Relaxed surfaces of KMgAs (P4/nmm)

Miller indices refer to the conventional cell with roughly a = 4.5 Å, c = 7.5 Å. A slab's termination, or an adsorbate's site, needn't be the most stable one. Unless it was free, the lattice is the bulk crystal's, which may come from another functional.

A (001) slab (4 As, 4 K and 4 Mg atoms), relaxed in r2SCAN+rVV10:
12
Lattice="4.4534 0 0 0 4.4534 0 0 0 28.5293" pbc="T T F"
K 3.34 3.34 7.564
As 1.113 1.113 8.857
Mg 3.34 1.113 10.367
Mg 1.113 3.34 10.367
As 3.34 3.34 11.876
K 1.113 1.113 13.172
K 3.34 3.34 15.357
As 1.113 1.113 16.653
Mg 3.34 1.113 18.162
Mg 1.113 3.34 18.162
As 3.34 3.34 19.673
K 1.113 1.113 20.965

A (001) slab (6 As, 6 K and 6 Mg atoms), relaxed in r2SCAN+rVV10 with the first 6 atoms held:
18
Lattice="4.4534 0 0 0 4.4534 0 0 0 36.0649" pbc="T T F"
K 3.34 3.34 15.316
As 1.113 1.113 16.556
Mg 3.34 1.113 18.032
Mg 1.113 3.34 18.032
As 3.34 3.34 19.509
K 1.113 1.113 20.749
K 3.34 3.34 7.509
As 1.113 1.113 8.795
Mg 3.34 1.113 10.307
Mg 1.113 3.34 10.307
As 3.34 3.34 11.817
K 1.113 1.113 13.103
K 3.34 3.34 22.962
As 1.113 1.113 24.248
Mg 3.34 1.113 25.758
Mg 1.113 3.34 25.758
As 3.34 3.34 27.27
K 1.113 1.113 28.556
